Relaxed surfaces of InAsCd2S2 (Cmc21)

Miller indices refer to the conventional cell with roughly a = 4.2 Å, b = 21.7 Å, c = 6.9 Å. A slab's termination, or an adsorbate's site, needn't be the most stable one. Unless it was free, the lattice is the bulk crystal's, which may come from another functional.

A (010) slab (2 As, 4 Cd, 2 In and 4 S atoms), relaxed in r2SCAN+rVV10:
12
Lattice="4.2007 0 0 0 6.8688 0 0 0 22.9314" pbc="T T F"
S 0 4.202 6.994
Cd 0 6.459 7.857
Cd 2.1 3.514 8.225
S 2.1 0.881 8.458
As 2.1 4.447 10.722
In 2.1 0.179 10.951
In 0 3.613 11.98
As 0 1.012 12.209
S 0 4.315 14.473
Cd 0 0.08 14.707
Cd 2.1 3.025 15.074
S 2.1 0.767 15.937

A (130) slab (6 As, 12 Cd, 6 In and 12 S atoms), relaxed in r2SCAN+rVV10:
36
Lattice="6.8688 0 0 0 12.5429 0 0 0 22.9097" pbc="T T F"
As 0.834 0.063 6.703
S 0.728 4.208 7.149
S 0.795 8.341 7.082
In 3.137 0.033 7.726
Cd 3.129 8.368 7.823
Cd 3.02 4.17 7.885
In 0.241 10.533 8.186
Cd 0.1 2.023 8.285
Cd 6.868 6.291 8.326
As 4.478 10.487 8.439
S 4.314 2.107 8.542
S 4.286 6.231 8.491
As 1.016 10.5 10.715
S 0.861 2.157 10.786
S 0.915 6.275 10.77
In 3.623 10.489 10.936
Cd 3.402 2.108 10.985
Cd 3.506 6.298 10.958
Cd 6.836 4.223 11.925
Cd 0.072 0.033 11.952
In 0.189 8.385 11.974
S 4.349 0.056 12.14
S 4.295 4.173 12.123
As 4.45 8.374 12.194
S 0.852 0.099 14.419
S 0.88 4.224 14.367
As 1.044 8.387 14.47
Cd 3.433 0.04 14.584
Cd 3.535 4.308 14.624
In 3.675 8.34 14.724
Cd 6.455 2.161 15.024
Cd 6.563 10.505 15.086
In 6.571 6.298 15.184
S 4.162 2.123 15.761
S 4.229 10.532 15.828
As 4.268 6.268 16.207

A (110) slab (6 As, 12 Cd, 6 In and 12 S atoms), relaxed in r2SCAN+rVV10:
36
Lattice="6.8688 0 0 0 11.0469 0 0 0 25.8564" pbc="T T F"
S 0.84 3.067 7.201
As 4.304 5.788 7.283
Cd 3.244 3.486 7.778
In 6.636 5.103 8.048
S 0.749 10.202 8.457
Cd 6.864 1.471 8.986
S 4.286 1.559 9.077
Cd 3.052 10.454 9.15
In 3.615 6.342 9.743
As 0.997 6.348 9.955
Cd 0.013 8.751 10.37
S 4.293 8.716 10.459
S 0.898 2.315 11.283
Cd 3.491 2.389 11.406
As 4.441 4.79 11.7
In 0.18 4.705 11.818
S 0.839 9.523 12.69
Cd 3.383 9.422 12.756
Cd 6.817 0.826 13.1
S 4.274 0.725 13.167
In 3.615 5.544 14.038
As 1.007 5.458 14.156
Cd 0.057 7.86 14.45
S 4.332 7.933 14.573
S 0.858 1.532 15.397
Cd 3.448 1.497 15.487
As 4.432 3.9 15.902
In 0.181 3.906 16.114
Cd 6.487 10.841 16.706
S 0.852 8.689 16.78
Cd 3.43 8.777 16.871
S 4.184 0.046 17.399
In 3.202 5.145 17.808
Cd 6.678 6.763 18.079
As 0.87 4.46 18.573
S 4.275 7.181 18.655

A (190) slab (10 As, 20 Cd, 10 In and 20 S atoms), relaxed in r2SCAN+rVV10:
60
Lattice="6.8688 0 0 0 21.7934 0 0 0 22.8425" pbc="T T F"
As 0.87 5.273 6.839
As 4.363 2.416 6.864
S 4.221 16.691 7.103
S 0.839 19.308 7.136
S 4.235 9.548 7.21
S 0.796 12.185 7.297
In 6.793 2.981 7.523
In 3.221 4.607 7.578
Cd 6.516 17.227 7.742
Cd 3.227 18.878 7.683
Cd 6.543 10.068 7.842
Cd 3.127 11.651 7.823
In 3.616 1.307 9.124
As 0.999 1.282 9.17
Cd 0.107 6.067 9.224
In 0.168 20.591 9.19
As 4.423 20.607 9.207
S 4.336 6.066 9.318
Cd 3.429 8.47 9.339
Cd 3.5 15.68 9.311
S 0.86 8.526 9.445
S 4.292 13.243 9.38
Cd 6.856 13.304 9.402
S 0.887 15.707 9.354
S 4.327 2.444 11.323
Cd 0.066 2.451 11.309
Cd 3.404 4.847 11.355
S 0.851 4.909 11.405
S 4.285 9.665 11.438
As 4.423 16.927 11.439
As 0.989 19.441 11.404
In 3.608 19.418 11.381
Cd 6.838 9.728 11.487
S 0.892 12.131 11.52
Cd 3.501 12.124 11.534
In 0.174 16.949 11.462
Cd 3.422 1.27 13.441
S 4.295 6.049 13.397
S 0.858 1.332 13.463
Cd 6.863 6.104 13.503
S 0.902 8.508 13.525
Cd 0.066 20.688 13.531
S 4.321 20.661 13.488
Cd 3.542 8.507 13.618
As 0.989 15.761 13.636
In 0.182 13.268 13.719
As 4.434 13.292 13.672
In 3.603 15.777 13.653
Cd 6.561 2.924 15.019
Cd 3.108 4.506 15.001
Cd 3.082 19.14 15.1
Cd 6.662 17.49 15.16
In 6.655 9.968 15.264
In 3.359 11.593 15.319
S 4.23 2.389 15.546
S 0.801 5.027 15.632
S 4.273 17.06 15.707
S 0.787 19.677 15.74
As 4.304 9.301 16.003
As 0.929 12.159 15.979

A (100) slab (10 As, 20 Cd, 10 In and 20 S atoms), relaxed in r2SCAN+rVV10:
60
Lattice="6.8688 0 0 0 21.6907 0 0 0 22.7814" pbc="T T F"
As 4.305 5.028 6.798
As 0.871 16.663 6.798
S 0.769 9.554 7.13
S 4.203 12.137 7.13
S 0.86 2.3 7.176
S 4.295 19.39 7.176
In 6.651 4.465 7.605
In 3.217 17.225 7.605
Cd 3.27 2.831 7.666
Cd 3.089 10.037 7.706
Cd 6.524 11.653 7.706
Cd 6.704 18.859 7.666
In 3.661 6 9.146
In 0.227 15.69 9.146
S 4.287 1.184 9.304
Cd 6.844 1.194 9.274
As 1.031 6.019 9.25
Cd 0.037 8.435 9.278
S 4.305 8.484 9.295
S 0.871 13.207 9.295
Cd 3.471 13.256 9.278
As 4.465 15.672 9.25
S 0.853 20.507 9.304
Cd 3.41 20.496 9.274
S 0.897 2.34 11.391
Cd 3.496 2.428 11.391
In 0.185 4.796 11.391
As 4.437 4.869 11.391
Cd 3.385 9.604 11.391
S 0.83 9.685 11.391
S 4.265 12.005 11.391
Cd 6.819 12.086 11.391
As 1.003 16.821 11.391
In 3.62 16.895 11.391
Cd 0.061 19.263 11.391
S 4.331 19.35 11.391
S 4.287 1.184 13.478
Cd 6.844 1.194 13.507
As 1.031 6.019 13.531
Cd 0.037 8.435 13.504
S 4.305 8.484 13.486
S 0.871 13.207 13.486
Cd 3.471 13.256 13.504
As 4.465 15.672 13.531
S 0.853 20.507 13.478
Cd 3.41 20.496 13.507
In 3.661 6 13.636
In 0.227 15.69 13.636
Cd 3.27 2.831 15.116
Cd 3.089 10.037 15.076
Cd 6.524 11.653 15.076
Cd 6.704 18.859 15.116
In 6.651 4.465 15.176
In 3.217 17.225 15.176
S 0.86 2.3 15.606
S 4.295 19.39 15.606
S 0.769 9.554 15.652
S 4.203 12.137 15.652
As 4.305 5.028 15.984
As 0.871 16.663 15.984

A (150) slab (8 As, 16 Cd, 8 In and 16 S atoms), relaxed in r2SCAN+rVV10:
48
Lattice="6.8688 0 0 0 15.0967 0 0 0 26.1913" pbc="T T F"
S 0.809 1.191 7.152
As 0.825 5.45 7.736
Cd 3.177 0.925 7.84
S 4.206 13.771 7.803
Cd 6.502 14.452 8.306
In 0.237 3.102 8.709
In 3.137 5.157 8.699
As 4.465 2.955 8.859
S 0.761 9.338 9.145
Cd 0.117 6.95 9.766
Cd 3.061 9.138 9.859
S 4.322 6.962 10.004
S 0.854 13.338 10.237
Cd 3.451 13.308 10.167
Cd 6.829 10.979 10.829
S 4.277 11.007 10.95
As 1.005 2.395 11.135
In 3.614 2.375 11.288
In 0.177 0.047 11.919
As 4.435 15.074 11.869
S 0.856 6.467 12.227
Cd 3.403 6.393 12.376
Cd 0.066 4.101 12.843
S 4.341 4.11 12.998
S 0.907 10.501 13.193
Cd 3.501 10.51 13.349
Cd 6.837 8.218 13.815
S 4.29 8.144 13.965
As 1.001 14.633 14.323
In 3.612 14.564 14.272
In 0.18 12.236 14.903
As 4.439 12.216 15.057
S 0.843 3.604 15.241
Cd 3.395 3.632 15.363
Cd 0.017 1.303 16.025
S 4.288 1.272 15.954
S 0.888 7.649 16.187
Cd 6.495 5.472 16.332
Cd 3.551 7.66 16.425
S 4.196 5.273 17.046
As 1.031 11.656 17.332
In 6.571 9.454 17.492
In 3.671 11.509 17.482
Cd 3.068 0.158 17.885
S 0.772 0.839 18.388
Cd 6.611 13.686 18.352
As 4.259 9.161 18.455
S 4.244 13.42 19.04
